Relaxed structures: C2/c Cu6Sn5(001) on Fm-3m CoSi2(110)

3 cells of Cu6Sn5(001) on 6 of CoSi2(110), with [1-10] along [1-1-2]; the film is strained by +3.7% and −3.0% in the plane and −0.4% along its normal. The learned potential PET-MAD placed the film on the substrate, for up to three pairs of terminations. DFT then relaxed up to 6 Å on each side of the interface, with the rest of the substrate held and the rest of the film rigid, and the same atoms of each slab alone.

The strained slab of C2/c Cu6Sn5(001) alone (54 Cu and 45 Sn atoms), relaxed in r2SCAN+rVV10:
99
Lattice="3.7533 5.3079 0 -15.0131 10.6159 0 0 0 26.88" pbc="T T F"
Sn -2.035 2.546 6.768
Sn -4.543 9.628 6.765
Sn -10.793 11.392 6.767
Cu -8.075 6.897 7.249
Sn -1.536 7.896 7.178
Sn -7.795 9.668 7.179
Sn -14.051 11.433 7.178
Cu -10.578 13.971 7.249
Cu -1.819 5.124 7.25
Cu 0.35 5.971 8.056
Cu -5.905 7.741 8.055
Cu -12.161 9.509 8.055
Sn 2.067 3.849 8.159
Sn -4.188 5.618 8.161
Sn -10.444 7.385 8.162
Cu -1.173 1.196 8.965
Cu -3.675 8.275 8.96
Cu -9.931 10.041 8.964
Sn -0.888 3.921 9.398
Sn -7.144 5.691 9.395
Cu -1.863 6.46 9.424
Cu -8.118 8.228 9.425
Sn -9.647 12.767 9.397
Cu -10.621 15.305 9.425
Cu 0.982 1.967 9.805
Cu -5.274 3.737 9.806
Cu -7.778 10.813 9.809
Sn 0.468 7.304 10.387
Sn -5.787 9.073 10.387
Sn -12.043 10.842 10.387
Cu -3.17 4.7 10.724
Cu -5.672 11.776 10.724
Cu -11.928 13.545 10.725
Sn 3.216 5.655 11.507
Sn -3.039 7.425 11.506
Sn -9.294 9.193 11.507
Cu -1.078 5.477 11.79
Cu -7.333 7.245 11.79
Cu -9.836 14.323 11.791
Sn 0.886 3.509 12.053
Sn -5.369 5.279 12.053
Sn -7.872 12.356 12.053
Cu 1.019 6.234 12.827
Cu -5.237 8.003 12.827
Cu -11.492 9.772 12.827
Sn -2.624 3.635 13.145
Sn -5.127 10.712 13.145
Sn -11.382 12.482 13.145
Cu -0.609 1.841 13.736
Cu -3.112 8.918 13.736
Cu -9.367 10.688 13.736
Cu -0.322 4.448 14.194
Cu -6.577 6.217 14.194
Sn -1.223 6.991 14.19
Sn -7.478 8.761 14.19
Sn -13.733 10.53 14.19
Cu -9.079 13.294 14.194
Cu 1.538 2.599 14.645
Cu -4.717 4.368 14.645
Cu -7.22 11.445 14.645
Sn 1.981 5.264 15.24
Sn -4.275 7.033 15.24
Sn -10.53 8.803 15.24
Cu -2.493 4.995 15.562
Cu -8.749 6.765 15.562
Cu -11.251 13.842 15.562
Sn -0.627 3.002 16.364
Sn -3.129 10.079 16.364
Sn -9.385 11.848 16.364
Cu -0.36 5.674 16.592
Cu -6.615 7.443 16.592
Cu -12.871 9.212 16.592
Sn -3.814 3.087 16.829
Sn -6.317 10.164 16.829
Sn -12.572 11.934 16.829
Cu 1.751 6.45 17.616
Cu -4.504 8.219 17.616
Cu -10.76 9.989 17.616
Sn -2.719 6.234 17.97
Sn -8.975 8.004 17.97
Sn -11.477 15.081 17.97
Cu 0.238 1.716 18.561
Cu -2.264 8.793 18.561
Cu -8.519 10.562 18.561
Sn 0.626 4.367 18.998
Sn -5.63 6.137 18.998
Cu -0.389 6.947 18.975
Cu -6.644 8.716 18.975
Cu -12.9 10.485 18.975
Sn -8.132 13.214 18.998
Cu -3.805 4.176 19.282
Cu -6.307 11.253 19.282
Cu -12.563 13.023 19.282
Cu -1.632 5.026 19.978
Cu -7.888 6.795 19.978
Cu -10.39 13.873 19.978
Sn -1.889 2.443 20.07
Sn -4.391 9.52 20.07
Sn -10.647 11.289 20.07
